Relaxed structures from a DFT study of Ta((CH3)3CN)(N(CH3)2)2N adsorbed on N-terminated ε-TaN(10-11)

They can include metastable forms and reference structures, such as a clean host or a free molecule. Learned potentials proposed many of the starting structures, and made any amorphous part.

A slab (C8H21N88Ta85), relaxed in rev-vdW-DF2 with the first 98 atoms held:
202
Lattice="14.9646 0 0 -5.2147 13.088 0 0 0 27.5" pbc="T T F"
N 11.251 1.442 6
N 1.955 3.312 6
N 7.623 5.182 6
N -1.673 7.051 6
N 3.996 8.921 6
N 9.664 10.791 6
N 0.368 12.661 6
Ta 7.607 0.112 6.553
Ta 13.276 1.981 6.553
Ta 3.98 3.851 6.553
Ta 9.648 5.721 6.553
Ta 0.352 7.59 6.553
Ta 6.02 9.46 6.553
Ta -3.276 11.33 6.553
N 3.023 0.073 6.961
Ta 1.599 1.541 6.961
N 8.692 1.943 6.961
Ta 7.267 3.411 6.961
N -0.604 3.812 6.961
Ta -2.029 5.281 6.961
N 5.064 5.682 6.961
Ta 3.64 7.15 6.961
N 10.732 7.552 6.961
Ta 9.308 9.02 6.961
N 1.436 9.422 6.961
Ta 0.012 10.89 6.961
N 7.105 11.291 6.961
Ta 5.68 12.76 6.961
Ta 4.886 1.101 7.369
Ta 10.555 2.971 7.369
Ta 1.259 4.841 7.369
Ta 6.927 6.711 7.369
Ta -2.369 8.58 7.369
Ta 3.3 10.45 7.369
Ta 8.968 12.32 7.369
N -0.182 1.239 7.922
N 5.487 3.109 7.922
N 11.155 4.979 7.922
N 1.859 6.848 7.922
N 7.527 8.718 7.922
N -1.769 10.588 7.922
N 3.9 12.457 7.922
N 6.716 0.673 8.447
N 12.385 2.542 8.447
N 3.089 4.412 8.447
N 8.757 6.282 8.447
N -0.539 8.151 8.447
N 5.129 10.021 8.447
N -4.167 11.891 8.447
Ta 8.741 1.212 9
Ta -0.555 3.081 9
Ta 5.113 4.951 9
Ta 10.782 6.821 9
Ta 1.486 8.69 9
Ta 7.154 10.56 9
Ta -2.142 12.43 9
Ta 12.029 0.772 9.408
N 4.157 1.173 9.408
Ta 2.733 2.641 9.408
N 9.826 3.043 9.408
Ta 8.401 4.511 9.408
N 0.529 4.912 9.408
Ta -0.895 6.381 9.408
N 6.198 6.782 9.408
Ta 4.773 8.251 9.408
N -3.098 8.652 9.408
Ta 10.442 10.12 9.408
N 2.57 10.521 9.408
Ta 1.146 11.99 9.408
N 8.239 12.391 9.408
Ta 0.352 0.332 9.816
Ta 6.02 2.201 9.816
Ta 11.689 4.071 9.816
Ta 2.393 5.941 9.816
Ta 8.061 7.811 9.816
Ta -1.235 9.68 9.816
Ta 4.433 11.55 9.816
N 10.248 0.469 10.369
N 0.952 2.339 10.369
N 6.62 4.209 10.369
N 12.289 6.078 10.369
N 2.993 7.948 10.369
N 8.661 9.818 10.369
N -0.635 11.688 10.369
N 7.85 1.772 10.894
N -1.446 3.642 10.894
N 4.223 5.512 10.894
N 9.891 7.382 10.894
N 0.595 9.251 10.894
N 6.263 11.121 10.894
N -3.033 12.991 10.894
Ta 4.206 0.442 11.447
Ta 9.875 2.312 11.447
Ta 0.579 4.181 11.447
Ta 6.247 6.051 11.447
Ta -3.049 7.921 11.447
Ta 2.619 9.79 11.447
Ta 8.288 11.66 11.447
Ta 3.882 3.736 11.85
N 10.957 4.138 11.85
Ta 7.508 0 11.855
N 14.585 0.393 11.855
Ta 13.174 1.871 11.86
N 5.3 2.27 11.864
Ta 9.542 5.607 11.857
N 1.664 6.004 11.858
Ta 0.252 7.474 11.852
N 7.339 7.87 11.855
Ta 5.926 9.343 11.85
N -1.96 9.744 11.859
Ta -3.373 11.215 11.852
N 3.715 11.618 11.86
Ta 1.489 1.425 12.267
Ta 7.153 3.311 12.272
Ta 12.819 5.17 12.263
Ta 3.523 7.035 12.265
Ta 9.194 8.912 12.262
Ta -0.102 10.778 12.267
Ta 5.585 12.664 12.28
N 11.391 1.583 12.815
N 2.096 3.442 12.793
N 7.755 5.309 12.804
N -1.535 7.187 12.797
N 4.133 9.046 12.792
N 9.802 10.926 12.791
N 0.504 12.794 12.799
N 3.308 0.959 13.337
N 8.963 2.804 13.335
N -0.324 4.707 13.333
N 5.343 6.568 13.334
N 11.01 8.451 13.318
N 1.717 10.307 13.335
N 7.392 12.186 13.406
Ta 5.378 1.611 13.939
Ta 11.04 3.436 13.908
Ta 1.74 5.335 13.935
Ta 7.435 7.188 13.93
Ta -1.878 9.081 13.936
Ta 3.787 10.952 13.926
Ta 9.47 12.816 13.93
Ta -0.704 2.901 14.239
Ta 10.607 6.67 14.247
Ta 6.968 10.341 14.245
Ta 8.544 1.004 14.259
N 0.776 1.539 14.327
N 6.429 3.433 14.325
Ta 4.924 4.777 14.271
N 12.077 5.286 14.291
N 2.797 7.157 14.321
Ta 1.3 8.508 14.273
N 8.487 9.018 14.319
N -0.826 10.901 14.325
Ta -2.323 12.252 14.276
N 4.827 12.761 14.288
Ta 2.659 2.609 14.595
Ta -0.993 6.344 14.617
Ta 4.693 8.206 14.588
Ta 10.375 10.084 14.589
Ta 1.072 11.957 14.593
Ta 8.342 4.407 14.675
Ta 11.933 0.687 14.779
N 8.876 6.31 15.129
N 5.204 10.029 15.138
N 6.795 0.694 15.171
N 12.51 2.633 15.176
N 3.175 4.436 15.165
N -0.45 8.171 15.158
N -4.082 11.913 15.163
N 9.857 3.554 15.723
H 6.857 11.165 16.647
N 11.549 0.771 16.801
H -1.596 5.608 16.762
Ta 11.194 2.774 16.931
H 4.43 11.878 16.907
H -0.303 3.543 17.057
H 8.271 2.34 17.499
H 11.737 5.732 17.518
C 7.108 11.659 17.602
H 8.149 12.011 17.551
N 12.687 3.861 17.746
C 12.733 5.287 17.658
C -0.96 3.279 17.923
C 4.695 12.331 17.871
C 6.147 12.827 17.861
H 13.951 2.183 17.982
H 9.221 0.078 18.071
C 8.553 2.815 18.449
H 7.018 10.896 18.391
N 9.996 3.024 18.543
H 8.011 3.779 18.528
H -1.732 5.753 18.527
H 4.551 11.571 18.656
H -0.47 3.666 18.835
C 11.723 0.302 19.247
H 12.748 0.703 19.252
H 8.195 2.163 19.268
H 11.028 1.095 19.545
C 10.337 3.548 19.857
H 11.415 3.737 19.928
H 6.458 12.587 19.998
H 9.794 4.493 20.053
H 10.052 2.84 20.66

A slab (C8H21N88Ta85), relaxed in rev-vdW-DF2 with the first 98 atoms held:
202
Lattice="14.9646 0 0 -5.2147 13.088 0 0 0 27.5" pbc="T T F"
N 11.251 1.442 6
N 1.955 3.312 6
N 7.623 5.182 6
N -1.673 7.051 6
N 3.996 8.921 6
N 9.664 10.791 6
N 0.368 12.661 6
Ta 7.607 0.112 6.553
Ta 13.276 1.981 6.553
Ta 3.98 3.851 6.553
Ta 9.648 5.721 6.553
Ta 0.352 7.59 6.553
Ta 6.02 9.46 6.553
Ta -3.276 11.33 6.553
N 3.023 0.073 6.961
Ta 1.599 1.541 6.961
N 8.692 1.943 6.961
Ta 7.267 3.411 6.961
N -0.604 3.812 6.961
Ta -2.029 5.281 6.961
N 5.064 5.682 6.961
Ta 3.64 7.15 6.961
N 10.732 7.552 6.961
Ta 9.308 9.02 6.961
N 1.436 9.422 6.961
Ta 0.012 10.89 6.961
N 7.105 11.291 6.961
Ta 5.68 12.76 6.961
Ta 4.886 1.101 7.369
Ta 10.555 2.971 7.369
Ta 1.259 4.841 7.369
Ta 6.927 6.711 7.369
Ta -2.369 8.58 7.369
Ta 3.3 10.45 7.369
Ta 8.968 12.32 7.369
N -0.182 1.239 7.922
N 5.487 3.109 7.922
N 11.155 4.979 7.922
N 1.859 6.848 7.922
N 7.527 8.718 7.922
N -1.769 10.588 7.922
N 3.9 12.457 7.922
N 6.716 0.673 8.447
N 12.385 2.542 8.447
N 3.089 4.412 8.447
N 8.757 6.282 8.447
N -0.539 8.151 8.447
N 5.129 10.021 8.447
N -4.167 11.891 8.447
Ta 8.741 1.212 9
Ta -0.555 3.081 9
Ta 5.113 4.951 9
Ta 10.782 6.821 9
Ta 1.486 8.69 9
Ta 7.154 10.56 9
Ta -2.142 12.43 9
Ta 12.029 0.772 9.408
N 4.157 1.173 9.408
Ta 2.733 2.641 9.408
N 9.826 3.043 9.408
Ta 8.401 4.511 9.408
N 0.529 4.912 9.408
Ta -0.895 6.381 9.408
N 6.198 6.782 9.408
Ta 4.773 8.251 9.408
N -3.098 8.652 9.408
Ta 10.442 10.12 9.408
N 2.57 10.521 9.408
Ta 1.146 11.99 9.408
N 8.239 12.391 9.408
Ta 0.352 0.332 9.816
Ta 6.02 2.201 9.816
Ta 11.689 4.071 9.816
Ta 2.393 5.941 9.816
Ta 8.061 7.811 9.816
Ta -1.235 9.68 9.816
Ta 4.433 11.55 9.816
N 10.248 0.469 10.369
N 0.952 2.339 10.369
N 6.62 4.209 10.369
N 12.289 6.078 10.369
N 2.993 7.948 10.369
N 8.661 9.818 10.369
N -0.635 11.688 10.369
N 7.85 1.772 10.894
N -1.446 3.642 10.894
N 4.223 5.512 10.894
N 9.891 7.382 10.894
N 0.595 9.251 10.894
N 6.263 11.121 10.894
N -3.033 12.991 10.894
Ta 4.206 0.442 11.447
Ta 9.875 2.312 11.447
Ta 0.579 4.181 11.447
Ta 6.247 6.051 11.447
Ta -3.049 7.921 11.447
Ta 2.619 9.79 11.447
Ta 8.288 11.66 11.447
N 14.596 0.403 11.865
Ta 13.176 1.867 11.85
N 5.29 2.267 11.858
Ta 3.873 3.736 11.86
N 10.957 4.134 11.858
Ta 9.544 5.604 11.855
N 1.668 6.005 11.853
Ta 0.254 7.474 11.851
N 7.339 7.872 11.858
Ta 5.926 9.343 11.851
N -1.955 9.746 11.859
Ta -3.372 11.217 11.855
N 3.706 11.612 11.855
Ta 2.29 13.086 11.856
Ta 1.488 1.447 12.274
Ta 7.149 3.298 12.27
Ta 12.82 5.167 12.267
Ta 3.526 7.043 12.261
Ta 9.196 8.909 12.266
Ta -0.088 10.79 12.273
Ta 5.57 12.646 12.265
N 11.39 1.573 12.794
N 2.079 3.446 12.798
N 7.759 5.314 12.802
N -1.534 7.18 12.795
N 4.14 9.052 12.791
N 9.8 10.925 12.799
N 0.507 12.8 12.809
N 3.299 0.941 13.335
N 8.97 2.83 13.345
N -0.327 4.7 13.336
N 5.342 6.577 13.323
N 11.016 8.441 13.336
N 7.388 12.178 13.336
N 1.722 10.306 13.353
Ta 5.369 1.556 13.934
Ta 11.034 3.467 13.932
Ta 1.76 5.329 13.922
Ta 7.427 7.207 13.934
Ta -1.871 9.082 13.934
Ta 3.8 10.942 13.926
Ta 9.458 12.836 13.941
Ta 8.57 1.023 14.247
Ta 4.934 4.795 14.249
N 0.754 1.569 14.322
Ta -0.751 2.907 14.268
N 6.405 3.408 14.291
N 12.093 5.288 14.322
Ta 10.598 6.641 14.268
N 2.814 7.156 14.315
Ta 1.31 8.494 14.262
N 8.475 9.028 14.322
Ta 6.979 10.381 14.273
N -0.821 10.889 14.304
Ta -2.332 12.22 14.255
N 4.848 12.762 14.32
Ta 11.95 0.739 14.595
Ta 8.302 4.462 14.644
Ta -0.972 6.344 14.594
Ta 4.702 8.215 14.593
Ta 10.373 10.087 14.589
Ta 2.681 2.552 14.68
Ta 1.1 11.878 14.7
N 3.195 4.462 15.122
N 6.83 0.703 15.195
N 12.465 2.565 15.163
N 8.852 6.303 15.153
N -0.445 8.165 15.153
N 5.225 10.044 15.157
N -4.086 11.914 15.158
N 4.169 1.736 15.716
H 8.537 3.35 16.538
H 7.046 4.436 16.875
N 0.866 11.789 16.877
Ta 5.449 0.89 17.016
H -1.038 10.831 16.968
H -2.5 12.759 17.123
H 2.903 12.374 17.197
C 7.95 3.954 17.292
H 0.339 9.777 17.34
H 2.565 10.65 17.503
C -0.061 10.798 17.465
C 2.162 11.673 17.602
H 8.623 4.726 17.691
N 6.595 1.982 17.876
H 9.261 1.649 18.063
C -2.395 13.027 18.186
H 2.006 0.656 18.418
C 7.53 2.936 18.387
N 4.117 0.526 18.473
H -0.199 10.998 18.541
H 2.013 11.896 18.675
H -2.578 12.109 18.778
C 8.792 2.208 18.888
H 5.966 4.227 19.188
H 9.53 2.919 19.29
C 6.885 3.735 19.537
H 8.521 1.494 19.678
C 4.23 0.85 19.886
H 7.577 4.501 19.921
H 5.207 1.299 20.095
H 3.438 1.562 20.192
H 6.624 3.06 20.363
H -1.101 13.033 20.514

A slab (C8H21N88Ta85), relaxed in rev-vdW-DF2 with the first 98 atoms held:
202
Lattice="14.9646 0 0 -5.2147 13.088 0 0 0 27.5" pbc="T T F"
N 11.251 1.442 6
N 1.955 3.312 6
N 7.623 5.182 6
N -1.673 7.051 6
N 3.996 8.921 6
N 9.664 10.791 6
N 0.368 12.661 6
Ta 7.607 0.112 6.553
Ta 13.276 1.981 6.553
Ta 3.98 3.851 6.553
Ta 9.648 5.721 6.553
Ta 0.352 7.59 6.553
Ta 6.02 9.46 6.553
Ta -3.276 11.33 6.553
N 3.023 0.073 6.961
Ta 1.599 1.541 6.961
N 8.692 1.943 6.961
Ta 7.267 3.411 6.961
N -0.604 3.812 6.961
Ta -2.029 5.281 6.961
N 5.064 5.682 6.961
Ta 3.64 7.15 6.961
N 10.732 7.552 6.961
Ta 9.308 9.02 6.961
N 1.436 9.422 6.961
Ta 0.012 10.89 6.961
N 7.105 11.291 6.961
Ta 5.68 12.76 6.961
Ta 4.886 1.101 7.369
Ta 10.555 2.971 7.369
Ta 1.259 4.841 7.369
Ta 6.927 6.711 7.369
Ta -2.369 8.58 7.369
Ta 3.3 10.45 7.369
Ta 8.968 12.32 7.369
N -0.182 1.239 7.922
N 5.487 3.109 7.922
N 11.155 4.979 7.922
N 1.859 6.848 7.922
N 7.527 8.718 7.922
N -1.769 10.588 7.922
N 3.9 12.457 7.922
N 6.716 0.673 8.447
N 12.385 2.542 8.447
N 3.089 4.412 8.447
N 8.757 6.282 8.447
N -0.539 8.151 8.447
N 5.129 10.021 8.447
N -4.167 11.891 8.447
Ta 8.741 1.212 9
Ta -0.555 3.081 9
Ta 5.113 4.951 9
Ta 10.782 6.821 9
Ta 1.486 8.69 9
Ta 7.154 10.56 9
Ta -2.142 12.43 9
Ta 12.029 0.772 9.408
N 4.157 1.173 9.408
Ta 2.733 2.641 9.408
N 9.826 3.043 9.408
Ta 8.401 4.511 9.408
N 0.529 4.912 9.408
Ta -0.895 6.381 9.408
N 6.198 6.782 9.408
Ta 4.773 8.251 9.408
N -3.098 8.652 9.408
Ta 10.442 10.12 9.408
N 2.57 10.521 9.408
Ta 1.146 11.99 9.408
N 8.239 12.391 9.408
Ta 0.352 0.332 9.816
Ta 6.02 2.201 9.816
Ta 11.689 4.071 9.816
Ta 2.393 5.941 9.816
Ta 8.061 7.811 9.816
Ta -1.235 9.68 9.816
Ta 4.433 11.55 9.816
N 10.248 0.469 10.369
N 0.952 2.339 10.369
N 6.62 4.209 10.369
N 12.289 6.078 10.369
N 2.993 7.948 10.369
N 8.661 9.818 10.369
N -0.635 11.688 10.369
N 7.85 1.772 10.894
N -1.446 3.642 10.894
N 4.223 5.512 10.894
N 9.891 7.382 10.894
N 0.595 9.251 10.894
N 6.263 11.121 10.894
N -3.033 12.991 10.894
Ta 4.206 0.442 11.447
Ta 9.875 2.312 11.447
Ta 0.579 4.181 11.447
Ta 6.247 6.051 11.447
Ta -3.049 7.921 11.447
Ta 2.619 9.79 11.447
Ta 8.288 11.66 11.447
Ta -3.374 11.214 11.85
N 3.702 11.617 11.85
N 14.588 0.394 11.858
Ta 13.176 1.865 11.852
N 5.298 2.261 11.855
Ta 3.885 3.734 11.85
N 10.964 4.135 11.859
Ta 9.551 5.606 11.852
N 1.674 6.009 11.86
Ta 0.252 7.478 11.855
N 7.329 7.872 11.855
Ta 5.918 9.35 11.86
N -1.956 9.749 11.864
Ta 2.286 13.086 11.857
Ta 1.482 1.426 12.265
Ta 7.153 3.303 12.262
Ta 12.822 5.169 12.267
Ta 3.544 7.055 12.28
Ta 9.198 8.904 12.267
Ta -0.102 10.79 12.272
Ta 5.563 12.649 12.263
N 11.389 1.578 12.797
N 2.093 3.437 12.791
N 7.762 5.316 12.791
N -1.537 7.185 12.799
N 4.136 9.061 12.815
N 9.805 10.92 12.793
N 0.499 12.787 12.804
N 3.302 0.959 13.334
N 8.969 2.842 13.318
N -0.324 4.698 13.335
N 11.017 8.437 13.337
N 1.707 10.283 13.334
N 7.386 12.186 13.333
N 5.351 6.577 13.406
Ta 5.394 1.579 13.93
Ta 11.046 3.472 13.936
Ta 1.746 5.343 13.926
Ta 7.429 7.207 13.93
Ta -1.878 9.09 13.939
Ta 3.784 10.915 13.908
Ta 9.449 12.814 13.935
Ta 8.566 1.061 14.247
Ta 4.928 4.732 14.246
Ta 7.005 10.38 14.239
N 0.756 1.547 14.321
Ta -0.741 2.899 14.273
N 6.446 3.409 14.319
N 12.098 5.292 14.325
Ta 10.601 6.643 14.276
N 2.786 7.152 14.288
Ta 1.288 8.483 14.259
N 8.485 9.018 14.327
N -0.826 10.912 14.325
Ta -2.331 12.255 14.271
N 4.821 12.765 14.291
Ta 11.931 0.735 14.618
Ta 2.652 2.597 14.588
Ta 8.334 4.475 14.59
Ta -0.969 6.348 14.593
Ta 10.368 10.088 14.595
Ta 1.086 11.886 14.674
Ta 4.676 8.166 14.78
N 6.835 0.701 15.129
N 3.163 4.419 15.137
N 12.474 2.562 15.158
N 8.841 6.304 15.163
N -0.46 8.172 15.171
N 5.255 10.111 15.176
N -4.08 11.914 15.165
N 2.602 11.033 15.722
H 4.78 5.551 16.65
N 4.286 8.251 16.802
H 6.133 13.073 16.758
H 2.361 6.291 16.899
Ta 3.939 10.255 16.93
H 7.41 11.001 17.058
H 9.717 0.124 17.515
H 1.009 9.844 17.5
C 5.036 6.044 17.604
H 6.081 6.386 17.553
N 5.438 11.335 17.747
C 5.495 12.761 17.655
C 2.629 6.739 17.866
C 4.086 7.22 17.861
C 6.751 10.744 17.924
H 6.689 9.649 17.986
H 1.949 7.581 18.067
H 4.939 5.282 18.393
C 1.295 10.326 18.445
H 11.213 0.137 18.523
N 2.74 10.517 18.541
H 0.765 11.298 18.511
H 2.475 5.978 18.648
H 7.243 11.13 18.836
C 4.448 7.778 19.248
H 5.479 8.165 19.259
H 0.925 9.689 19.271
H 3.763 8.581 19.543
C 3.086 11.04 19.854
H 4.165 11.218 19.927
H 4.382 6.976 19.999
H 2.553 11.992 20.048
H 2.791 10.337 20.658

A slab (C8H21N88Ta85), relaxed in rev-vdW-DF2 with the first 98 atoms held:
202
Lattice="14.9646 0 0 -5.2147 13.088 0 0 0 27.5" pbc="T T F"
N 11.251 1.442 6
N 1.955 3.312 6
N 7.623 5.182 6
N -1.673 7.051 6
N 3.996 8.921 6
N 9.664 10.791 6
N 0.368 12.661 6
Ta 7.607 0.112 6.553
Ta 13.276 1.981 6.553
Ta 3.98 3.851 6.553
Ta 9.648 5.721 6.553
Ta 0.352 7.59 6.553
Ta 6.02 9.46 6.553
Ta -3.276 11.33 6.553
N 3.023 0.073 6.961
Ta 1.599 1.541 6.961
N 8.692 1.943 6.961
Ta 7.267 3.411 6.961
N -0.604 3.812 6.961
Ta -2.029 5.281 6.961
N 5.064 5.682 6.961
Ta 3.64 7.15 6.961
N 10.732 7.552 6.961
Ta 9.308 9.02 6.961
N 1.436 9.422 6.961
Ta 0.012 10.89 6.961
N 7.105 11.291 6.961
Ta 5.68 12.76 6.961
Ta 4.886 1.101 7.369
Ta 10.555 2.971 7.369
Ta 1.259 4.841 7.369
Ta 6.927 6.711 7.369
Ta -2.369 8.58 7.369
Ta 3.3 10.45 7.369
Ta 8.968 12.32 7.369
N -0.182 1.239 7.922
N 5.487 3.109 7.922
N 11.155 4.979 7.922
N 1.859 6.848 7.922
N 7.527 8.718 7.922
N -1.769 10.588 7.922
N 3.9 12.457 7.922
N 6.716 0.673 8.447
N 12.385 2.542 8.447
N 3.089 4.412 8.447
N 8.757 6.282 8.447
N -0.539 8.151 8.447
N 5.129 10.021 8.447
N -4.167 11.891 8.447
Ta 8.741 1.212 9
Ta -0.555 3.081 9
Ta 5.113 4.951 9
Ta 10.782 6.821 9
Ta 1.486 8.69 9
Ta 7.154 10.56 9
Ta -2.142 12.43 9
Ta 12.029 0.772 9.408
N 4.157 1.173 9.408
Ta 2.733 2.641 9.408
N 9.826 3.043 9.408
Ta 8.401 4.511 9.408
N 0.529 4.912 9.408
Ta -0.895 6.381 9.408
N 6.198 6.782 9.408
Ta 4.773 8.251 9.408
N -3.098 8.652 9.408
Ta 10.442 10.12 9.408
N 2.57 10.521 9.408
Ta 1.146 11.99 9.408
N 8.239 12.391 9.408
Ta 0.352 0.332 9.816
Ta 6.02 2.201 9.816
Ta 11.689 4.071 9.816
Ta 2.393 5.941 9.816
Ta 8.061 7.811 9.816
Ta -1.235 9.68 9.816
Ta 4.433 11.55 9.816
N 10.248 0.469 10.369
N 0.952 2.339 10.369
N 6.62 4.209 10.369
N 12.289 6.078 10.369
N 2.993 7.948 10.369
N 8.661 9.818 10.369
N -0.635 11.688 10.369
N 7.85 1.772 10.894
N -1.446 3.642 10.894
N 4.223 5.512 10.894
N 9.891 7.382 10.894
N 0.595 9.251 10.894
N 6.263 11.121 10.894
N -3.033 12.991 10.894
Ta 4.206 0.442 11.447
Ta 9.875 2.312 11.447
Ta 0.579 4.181 11.447
Ta 6.247 6.051 11.447
Ta -3.049 7.921 11.447
Ta 2.619 9.79 11.447
Ta 8.288 11.66 11.447
Ta 7.489 0.006 11.847
N 14.581 0.399 11.849
N 3.698 11.633 11.823
Ta 13.157 1.866 11.857
N 5.292 2.266 11.855
Ta 3.88 3.735 11.854
N 10.966 4.128 11.863
Ta 9.553 5.601 11.855
N 1.673 6.004 11.86
Ta 0.254 7.474 11.856
N 7.342 7.867 11.856
Ta 5.94 9.349 11.856
N -1.949 9.747 11.865
Ta -3.366 11.215 11.852
Ta 1.482 1.431 12.268
Ta 7.146 3.307 12.261
Ta 12.818 5.16 12.271
Ta 3.542 7.047 12.28
Ta 9.21 8.897 12.264
Ta -0.093 10.789 12.281
Ta 5.578 12.67 12.253
N 11.369 1.571 12.804
N 2.091 3.44 12.8
N 7.762 5.316 12.794
N -1.538 7.173 12.8
N 4.151 9.053 12.8
N 9.812 10.918 12.789
N 0.499 12.788 12.81
N 3.296 0.963 13.336
N 8.963 2.851 13.316
N -0.332 4.68 13.341
N 11.025 8.423 13.336
N 5.345 6.582 13.376
N 1.723 10.283 13.376
N 7.406 12.22 13.38
Ta 3.788 10.926 13.837
Ta 5.371 1.59 13.931
Ta 11.051 3.421 13.948
Ta 1.749 5.341 13.935
Ta 7.424 7.206 13.934
Ta -1.868 9.085 13.936
Ta 9.492 12.801 13.913
Ta 8.549 1.083 14.238
Ta 1.276 8.465 14.246
Ta 7.096 10.398 14.236
N 4.763 12.775 14.173
N 0.742 1.549 14.328
Ta -0.784 2.868 14.275
N 6.432 3.422 14.32
Ta 4.931 4.765 14.269
N 12.102 5.263 14.33
Ta 10.603 6.625 14.275
N 2.801 7.156 14.32
N 8.521 8.992 14.331
N -0.806 10.903 14.331
Ta -2.297 12.258 14.277
Ta 2.647 2.61 14.603
Ta 8.318 4.476 14.595
Ta -0.969 6.329 14.591
Ta 10.384 10.083 14.591
Ta 4.683 8.212 14.675
Ta 1.107 11.937 14.666
Ta 11.811 0.597 14.822
N 6.815 0.747 15.133
N 5.324 10.122 15.092
N 12.443 2.483 15.178
N 3.176 4.433 15.161
N 8.851 6.3 15.164
N -0.471 8.158 15.166
N -4.054 11.914 15.155
N 2.83 11.344 15.733
N 6.107 12.536 16.493
Ta 4.445 11.057 16.679
H 8.943 12.721 16.741
N 4.224 8.728 16.864
H 2.105 8.792 16.915
H 13.442 1.242 17.103
H 6.302 8.392 17.244
H 2.808 7.191 17.306
C 2.938 8.282 17.427
C 13.555 0.208 17.462
H 5.264 6.973 17.517
H 7.807 10.639 17.488
C 5.318 8.074 17.621
C 6.975 12.638 17.721
H 2.616 12.865 17.805
C 7.258 11.222 18.247
H 14.129 0.251 18.403
H 11.31 1.422 18.373
H 2.865 8.525 18.502
H 6.333 10.68 18.506
N 3.816 11.275 18.587
H 5.257 8.301 18.701
C 2.766 12.293 18.732
C 11.472 0.411 18.776
H 1.801 11.826 19.008
H 5.286 13.07 19.043
H 7.868 11.25 19.164
H 3.037 13.013 19.527
H 12.085 0.495 19.687
H 4.835 9.869 19.799
C 4.06 10.642 19.867
H 3.141 10.172 20.267
H 4.395 11.388 20.615
